Relaxed crystal structures

ZrMoN2 (P-6m2), relaxed in r2SCAN:
{"group": "P-6m2", "cell": {"a": 2.979, "c": 5.701}, "sites": [["Zr", "1c", "1/3", "2/3", 0], ["Mo", "1f", "2/3", "1/3", 0.5], ["N", "2g", 0, 0, 0.2761]]}
